Relaxed structures from a DFT study of atomic N adsorbed on θ-TaN(0001), with a full layer of NH in the places of the next N

They can include metastable forms and reference structures, such as a clean host or a free molecule. Learned potentials proposed many of the starting structures, and made any amorphous part.

A slab (H12N49Ta48), relaxed in r2SCAN+rVV10 with the first 36 atoms held:
109
Lattice="10.1499 0 0 -5.0749 8.79 0 0 0 28" pbc="T T F"
Ta 0 0 5
Ta 5.075 0 5
Ta 2.537 1.465 5
Ta 7.612 1.465 5
Ta 0 2.93 5
Ta 5.075 2.93 5
Ta -2.537 4.395 5
Ta 2.537 4.395 5
Ta 0 5.86 5
Ta 5.075 5.86 5
Ta -2.537 7.325 5
Ta 2.537 7.325 5
N 3.383 0 6.44
N 8.458 0 6.44
N 0.846 1.465 6.44
N 5.921 1.465 6.44
N -1.692 2.93 6.44
N 3.383 2.93 6.44
N 0.846 4.395 6.44
N 5.921 4.395 6.44
N -1.692 5.86 6.44
N 3.383 5.86 6.44
N -4.229 7.325 6.44
N 0.846 7.325 6.44
Ta 0 0 7.88
Ta 5.075 0 7.88
Ta 2.537 1.465 7.88
Ta 7.612 1.465 7.88
Ta 0 2.93 7.88
Ta 5.075 2.93 7.88
Ta -2.537 4.395 7.88
Ta 2.537 4.395 7.88
Ta 0 5.86 7.88
Ta 5.075 5.86 7.88
Ta -2.537 7.325 7.88
Ta 2.537 7.325 7.88
N 3.384 0 9.312
N 8.457 -0.001 9.312
N 0.845 1.466 9.313
N 5.92 1.464 9.312
N -1.691 2.93 9.313
N 3.382 2.93 9.312
N 0.845 4.396 9.316
N 5.921 4.394 9.311
N -1.69 5.859 9.314
N 3.382 5.86 9.313
N -4.229 7.325 9.311
N 0.845 7.322 9.316
Ta 10.149 0 10.768
Ta 2.535 1.466 10.769
Ta 7.61 1.463 10.769
Ta -0.002 2.932 10.773
Ta 5.074 2.929 10.767
Ta -2.536 4.394 10.767
Ta 2.536 4.396 10.771
Ta -0.003 5.859 10.779
Ta 5.075 5.86 10.766
Ta -2.536 7.324 10.766
Ta 2.537 7.322 10.771
Ta -0.002 8.787 10.77
N 3.381 0.003 12.175
N 0.842 1.469 12.176
N 5.918 1.46 12.172
N 3.381 2.931 12.174
N 8.456 2.925 12.177
N 0.84 4.405 12.197
N 5.918 4.395 12.166
N -1.689 5.859 12.167
N 3.393 5.86 12.175
N -4.23 7.325 12.168
N 0.839 7.313 12.191
N 3.38 8.787 12.175
Ta 0 0.002 13.637
Ta 2.533 1.461 13.64
Ta 7.609 1.466 13.635
Ta -0.011 2.931 13.646
Ta 5.073 2.923 13.633
Ta 2.551 4.398 13.631
Ta 7.602 4.384 13.628
Ta 5.091 5.859 13.635
Ta -2.538 7.329 13.622
Ta 2.549 7.32 13.636
Ta -0.01 8.787 13.633
Ta 0.006 5.862 13.726
N 8.463 0.007 14.867
N 0.847 1.462 14.874
N 5.92 1.466 14.865
N -1.692 2.933 14.884
N 3.387 2.929 14.867
N 0.898 4.332 14.878
N 5.912 4.385 14.866
N -1.803 5.851 14.911
N 3.392 5.859 14.869
N -4.23 7.331 14.864
N 0.898 7.391 14.865
N -1.689 8.785 14.868
H 8.456 -0.001 15.879
H 0.853 1.461 15.886
H 5.915 1.461 15.877
H 3.395 2.937 15.879
H 8.429 2.857 15.893
H 0.989 4.332 15.885
H 5.927 4.39 15.877
H 3.422 5.871 15.88
H -4.197 7.336 15.876
H 0.817 7.365 15.872
H -1.67 8.75 15.879
N -1.019 5.891 15.963
H -0.924 4.916 16.291

A slab (H12N49Ta48), relaxed in rev-vdW-DF2 with the first 36 atoms held:
109
Lattice="10.1844 0 0 -5.0922 8.8199 0 0 0 28.0952" pbc="T T F"
Ta 0 0 5.017
Ta 5.092 0 5.017
Ta 2.546 1.47 5.017
Ta 7.638 1.47 5.017
Ta 0 2.94 5.017
Ta 5.092 2.94 5.017
Ta -2.546 4.41 5.017
Ta 2.546 4.41 5.017
Ta 0 5.88 5.017
Ta 5.092 5.88 5.017
Ta -2.546 7.35 5.017
Ta 2.546 7.35 5.017
N 3.394 0 6.462
N 8.487 0 6.462
N 0.849 1.47 6.462
N 5.941 1.47 6.462
N -1.698 2.94 6.462
N 3.395 2.94 6.462
N 0.849 4.41 6.462
N 5.941 4.41 6.462
N -1.698 5.88 6.462
N 3.394 5.88 6.462
N -4.243 7.35 6.462
N 0.849 7.35 6.462
Ta 0 0 7.907
Ta 5.092 0 7.907
Ta 2.546 1.47 7.907
Ta 7.638 1.47 7.907
Ta 0 2.94 7.907
Ta 5.092 2.94 7.907
Ta -2.546 4.41 7.907
Ta 2.546 4.41 7.907
Ta 0 5.88 7.907
Ta 5.092 5.88 7.907
Ta -2.546 7.35 7.907
Ta 2.546 7.35 7.907
N 3.395 0 9.344
N 8.486 0 9.344
N 0.848 1.471 9.345
N 5.941 1.469 9.344
N -1.696 2.94 9.345
N 3.393 2.94 9.344
N 0.848 4.411 9.348
N 5.941 4.41 9.343
N -1.696 5.879 9.345
N 3.393 5.88 9.345
N 0.848 7.348 9.348
N -4.243 7.35 9.343
Ta -0.001 0.001 10.804
Ta 2.544 1.472 10.805
Ta 7.637 1.468 10.805
Ta -0.001 2.942 10.809
Ta 5.091 2.939 10.803
Ta -2.545 4.409 10.803
Ta 2.545 4.411 10.807
Ta -0.003 5.879 10.815
Ta 5.093 5.88 10.803
Ta 2.545 7.348 10.807
Ta -2.545 7.35 10.802
Ta -0.002 8.817 10.806
N 3.393 0.003 12.215
N 0.845 1.475 12.216
N 5.939 1.466 12.212
N 3.392 2.942 12.214
N 8.485 2.936 12.217
N 0.843 4.422 12.237
N 5.939 4.411 12.207
N -1.694 5.88 12.21
N 3.404 5.881 12.216
N 0.841 7.337 12.232
N -4.243 7.35 12.209
N 3.392 8.817 12.215
Ta 0.001 0.003 13.681
Ta 2.543 1.468 13.684
Ta 7.636 1.471 13.679
Ta -0.009 2.941 13.689
Ta 5.091 2.934 13.678
Ta 2.559 4.413 13.675
Ta 7.629 4.399 13.672
Ta 5.106 5.88 13.68
Ta 2.557 7.347 13.681
Ta -2.547 7.356 13.665
Ta -0.007 8.818 13.677
Ta 0.005 5.882 13.769
N 8.493 0.007 14.918
N 0.85 1.467 14.924
N 5.94 1.472 14.916
N -1.698 2.942 14.933
N 3.399 2.938 14.918
N 0.9 4.348 14.929
N 5.932 4.401 14.917
N 3.403 5.879 14.92
N -4.244 7.357 14.915
N 0.9 7.415 14.917
N -1.696 8.815 14.918
N -1.809 5.873 14.959
H 8.486 -0.001 15.94
H 0.853 1.465 15.946
H 5.934 1.465 15.938
H 3.406 2.946 15.94
H 0.986 4.35 15.946
H 5.948 4.406 15.939
H 3.43 5.889 15.942
H -4.21 7.36 15.936
H 0.813 7.384 15.933
H -1.677 8.777 15.938
H 8.46 2.873 15.953
N -1.029 5.918 16.023
H -0.937 4.936 16.364

A slab (H12N49Ta48), relaxed in vdW-DF2 with the first 36 atoms held:
109
Lattice="10.427 0 0 -5.2135 9.03 0 0 0 28.7644" pbc="T T F"
Ta 0 0 5.137
Ta 5.214 0 5.137
Ta 2.606 1.505 5.137
Ta 7.82 1.505 5.137
Ta 0 3.01 5.137
Ta 5.214 3.01 5.137
Ta -2.606 4.515 5.137
Ta 2.606 4.515 5.137
Ta 0 6.02 5.137
Ta 5.213 6.02 5.137
Ta -2.606 7.525 5.137
Ta 2.606 7.525 5.137
N 3.475 0 6.616
N 8.689 0 6.616
N 0.869 1.505 6.616
N 6.083 1.505 6.616
N -1.738 3.01 6.616
N 3.475 3.01 6.616
N 0.869 4.515 6.616
N 6.083 4.515 6.616
N -1.738 6.02 6.616
N 3.475 6.02 6.616
N -4.345 7.525 6.616
N 0.869 7.525 6.616
Ta 0 0 8.095
Ta 5.214 0 8.095
Ta 2.606 1.505 8.095
Ta 7.82 1.505 8.095
Ta 0 3.01 8.095
Ta 5.214 3.01 8.095
Ta -2.606 4.515 8.095
Ta 2.606 4.515 8.095
Ta 0 6.02 8.095
Ta 5.213 6.02 8.095
Ta -2.606 7.525 8.095
Ta 2.606 7.525 8.095
N 3.476 0 9.565
N 8.688 -0.001 9.565
N 0.868 1.506 9.566
N 6.082 1.504 9.565
N -1.737 3.01 9.567
N 3.474 3.01 9.565
N 0.868 4.515 9.57
N 6.082 4.514 9.565
N -1.736 6.019 9.567
N 3.474 6.02 9.567
N -4.345 7.525 9.565
N 0.868 7.523 9.569
Ta -0.001 0 11.063
Ta 2.604 1.506 11.064
Ta 7.818 1.503 11.063
Ta -0.002 3.011 11.067
Ta 5.212 3.009 11.062
Ta -2.605 4.514 11.062
Ta 2.606 4.516 11.066
Ta -0.003 6.019 11.073
Ta 5.214 6.02 11.062
Ta -2.605 7.525 11.06
Ta 2.606 7.522 11.066
Ta -0.002 9.027 11.064
N 3.473 0.003 12.506
N 0.865 1.509 12.507
N 6.079 1.5 12.503
N 3.473 3.011 12.506
N 8.688 3.005 12.509
N 0.863 4.526 12.527
N 6.081 4.515 12.499
N -1.736 6.02 12.496
N 3.485 6.02 12.508
N -4.344 7.524 12.5
N 0.862 7.512 12.521
N 3.473 9.027 12.506
Ta 0.001 0.002 14.009
Ta 2.602 1.502 14.012
Ta 7.817 1.506 14.007
Ta -0.01 3.012 14.017
Ta 5.212 3.003 14.007
Ta 2.62 4.518 14.005
Ta 7.811 4.503 14.002
Ta 5.229 6.019 14.008
Ta -2.604 7.529 13.994
Ta 2.62 7.521 14.009
Ta -0.01 9.026 14.006
Ta 0.011 6.024 14.09
N 8.694 0.007 15.256
N 0.87 1.502 15.262
N 6.082 1.504 15.255
N -1.737 3.009 15.271
N 3.479 3.007 15.257
N 0.915 4.459 15.267
N 6.072 4.504 15.255
N -1.857 6.007 15.311
N 3.483 6.019 15.258
N -4.345 7.532 15.253
N 0.918 7.584 15.254
N -1.736 9.026 15.255
H 8.69 0.001 16.273
H 0.874 1.5 16.279
H 6.078 1.499 16.271
H 3.483 3.013 16.273
H 8.673 2.951 16.287
H 0.979 4.46 16.281
H 6.084 4.507 16.272
H 3.506 6.026 16.275
H -4.316 7.534 16.269
H 0.853 7.564 16.267
H -1.722 8.991 16.271
N -1.132 6.075 16.421
H -1.038 5.109 16.786

A slab (H12N49Ta48), relaxed in RPBE with the first 36 atoms held:
109
Lattice="10.2676 0 0 -5.1338 8.892 0 0 0 28.3248" pbc="T T F"
Ta 0 0 5.058
Ta 5.134 0 5.058
Ta 2.566 1.482 5.058
Ta 7.7 1.482 5.058
Ta 0 2.964 5.058
Ta 5.134 2.964 5.058
Ta -2.566 4.446 5.058
Ta 2.566 4.446 5.058
Ta 0 5.928 5.058
Ta 5.134 5.928 5.058
Ta -2.566 7.41 5.058
Ta 2.566 7.41 5.058
N 3.422 0 6.515
N 8.556 0 6.515
N 0.856 1.482 6.515
N 5.99 1.482 6.515
N -1.712 2.964 6.515
N 3.422 2.964 6.515
N 0.856 4.446 6.515
N 5.99 4.446 6.515
N -1.712 5.928 6.515
N 3.422 5.928 6.515
N -4.278 7.41 6.515
N 0.856 7.41 6.515
Ta 0 0 7.971
Ta 5.134 0 7.971
Ta 2.566 1.482 7.971
Ta 7.7 1.482 7.971
Ta 0 2.964 7.971
Ta 5.134 2.964 7.971
Ta -2.566 4.446 7.971
Ta 2.566 4.446 7.971
Ta 0 5.928 7.971
Ta 5.134 5.928 7.971
Ta -2.566 7.41 7.971
Ta 2.566 7.41 7.971
N 3.423 0 9.42
N 8.556 -0.001 9.42
N 0.855 1.483 9.421
N 5.989 1.481 9.42
N -1.71 2.964 9.421
N 3.421 2.964 9.419
N 0.854 4.447 9.425
N 5.99 4.446 9.419
N -1.709 5.927 9.422
N 3.421 5.928 9.421
N -4.278 7.41 9.419
N 0.855 7.407 9.424
Ta -0.001 0 10.893
Ta 2.564 1.483 10.894
Ta 7.699 1.48 10.893
Ta -0.001 2.966 10.897
Ta 5.133 2.963 10.891
Ta -2.565 4.445 10.892
Ta 2.566 4.447 10.896
Ta -0.003 5.927 10.905
Ta 5.135 5.928 10.892
Ta -2.565 7.41 10.891
Ta 2.566 7.408 10.896
Ta -0.002 8.889 10.894
N 3.421 0.003 12.315
N 0.852 1.486 12.315
N 5.987 1.478 12.311
N 3.42 2.966 12.313
N 8.555 2.959 12.317
N 5.988 4.446 12.307
N 0.85 4.457 12.336
N -1.708 5.927 12.308
N 3.432 5.928 12.316
N -4.278 7.41 12.308
N 0.849 7.397 12.331
N 3.42 8.888 12.314
Ta 0.001 0.002 13.792
Ta 2.563 1.479 13.794
Ta 7.698 1.483 13.79
Ta -0.009 2.965 13.8
Ta 5.133 2.958 13.789
Ta 2.58 4.449 13.787
Ta 7.692 4.435 13.786
Ta 5.149 5.927 13.791
Ta -2.566 7.415 13.779
Ta 2.579 7.406 13.792
Ta -0.008 8.89 13.788
Ta 0.006 5.93 13.884
N 8.563 0.007 15.033
N 0.858 1.479 15.039
N 5.989 1.483 15.031
N -1.711 2.964 15.048
N 3.427 2.962 15.033
N 0.908 4.383 15.045
N 5.981 4.436 15.032
N 3.431 5.927 15.036
N -4.279 7.417 15.031
N 0.908 7.476 15.033
N -1.709 8.89 15.033
N -1.824 5.919 15.084
H 5.984 1.478 16.049
H -4.249 7.42 16.049
H 0.83 7.446 16.046
H -1.692 8.857 16.05
H 0.862 1.476 16.057
H 8.533 2.898 16.064
H 3.434 2.969 16.051
H 0.988 4.384 16.059
H 5.994 4.44 16.05
H 3.457 5.936 16.054
H 3.422 8.891 16.051
N -1.054 5.975 16.164
H -0.961 4.998 16.507
